Relaxed structures: Zn0.75Mg0.25Se/Ge on GaAs(110)

Each layer is strained to the substrate's lattice, and an alloy is one quasirandom cell.

A superlattice of the two layers (Ge64Mg8Se32Zn24), relaxed in r2SCAN:
128
Lattice="7.9917 0 0 0 11.302 0 0 0 32.3343" pbc="T T T"
Zn 7.985 5.639 0.945
Zn 3.995 11.286 0.935
Zn 3.992 5.644 0.966
Se 1.994 9.812 1.025
Zn 7.985 11.289 0.961
Se 1.989 4.153 1.068
Se 5.992 4.156 1.061
Se 5.991 9.807 1.05
Se 3.995 1.282 3.009
Zn 1.977 2.642 3.035
Zn 6.006 2.642 3.023
Se 7.99 6.928 3.035
Zn 1.981 8.338 2.999
Zn 6.008 8.337 3.041
Se 7.983 1.226 3.085
Se 3.993 6.956 3.051
Se 1.946 9.73 5.009
Se 5.992 3.943 5.089
Se 1.995 3.96 5.1
Mg 4.004 5.476 5.113
Mg 7.979 5.473 5.111
Se 6.038 9.676 5.107
Mg 4.005 11.181 5.106
Zn 7.971 11.163 5.114
Mg 1.992 8.356 7.138
Se 7.99 1.226 7.164
Se 3.994 1.28 7.219
Zn 1.98 2.659 7.178
Zn 6.008 2.655 7.171
Se 4.046 6.893 7.208
Se 7.948 6.879 7.21
Zn 6.009 8.337 7.172
Se 1.99 4.086 9.173
Se 6.001 4.066 9.177
Zn 4.01 5.489 9.203
Zn 7.978 5.489 9.203
Se 2 9.807 9.199
Se 5.993 9.752 9.168
Zn 4.013 11.178 9.205
Zn 7.975 11.171 9.203
Zn 1.986 8.347 11.133
Se 7.985 1.236 11.222
Se 4 1.288 11.172
Zn 1.981 2.655 11.162
Zn 6.009 2.652 11.164
Se 0.002 6.926 11.171
Se 3.996 6.946 11.172
Zn 6.008 8.345 11.164
Se 1.953 9.723 13.144
Se 5.994 3.93 13.227
Se 1.998 3.955 13.221
Mg 4.011 5.456 13.236
Mg 7.977 5.454 13.246
Se 6.037 9.666 13.224
Zn 7.971 11.141 13.249
Mg 4.01 11.176 13.272
Se 0.002 1.279 15.291
Se 4.077 6.936 15.333
Mg 1.994 8.394 15.285
Se 3.996 1.343 15.386
Zn 1.975 2.792 15.392
Zn 6.019 2.787 15.409
Se 7.92 6.923 15.352
Zn 6.01 8.501 15.401
Ge 1.993 4.284 17.273
Ge 6.007 4.266 17.3
Ge 2.007 9.971 17.297
Ge 5.997 9.966 17.293
Ge 0.009 0.046 17.469
Ge 3.998 0.049 17.503
Ge 4.008 5.66 17.469
Ge 7.989 5.671 17.495
Ge 3.995 7.242 19.349
Ge 0 1.606 19.356
Ge 4.006 1.606 19.38
Ge 2.004 3.009 19.361
Ge 5.998 3.012 19.389
Ge 0.009 7.254 19.363
Ge 2.005 8.671 19.359
Ge 5.995 8.653 19.354
Ge 0.005 0.155 21.339
Ge 3.996 5.819 21.348
Ge 3.997 0.158 21.356
Ge 2.001 4.403 21.367
Ge 5.998 4.415 21.381
Ge 0.007 5.82 21.353
Ge 2.003 10.043 21.376
Ge 5.995 10.046 21.363
Ge 0.001 1.574 23.339
Ge 3.999 1.578 23.347
Ge 3.997 7.231 23.347
Ge 1.999 2.988 23.363
Ge 5.997 2.991 23.369
Ge 0.004 7.232 23.35
Ge 2 8.643 23.376
Ge 5.996 8.641 23.366
Ge 0 0.166 25.341
Ge 3.997 0.166 25.342
Ge 0 5.814 25.341
Ge 3.996 5.813 25.341
Ge 1.997 4.401 25.364
Ge 5.995 4.401 25.368
Ge 1.998 10.058 25.369
Ge 5.994 10.055 25.364
Ge 3.995 1.576 27.334
Ge 7.99 1.574 27.34
Ge 3.994 7.227 27.335
Ge 7.991 7.228 27.333
Ge 1.996 2.987 27.366
Ge 5.993 2.987 27.368
Ge 1.996 8.641 27.364
Ge 5.993 8.64 27.365
Ge 3.993 0.186 29.335
Ge 7.989 0.184 29.349
Ge 3.993 5.834 29.338
Ge 7.989 5.835 29.334
Ge 1.995 4.423 29.36
Ge 5.992 4.424 29.359
Ge 1.996 10.075 29.356
Ge 5.99 10.074 29.361
Ge 1.996 8.511 31.244
Ge 1.995 2.869 31.262
Ge 5.99 2.87 31.257
Ge 5.989 8.511 31.254
Ge 3.993 1.473 31.405
Ge 7.987 1.476 31.423
Ge 3.991 7.113 31.413
Ge 7.989 7.118 31.405
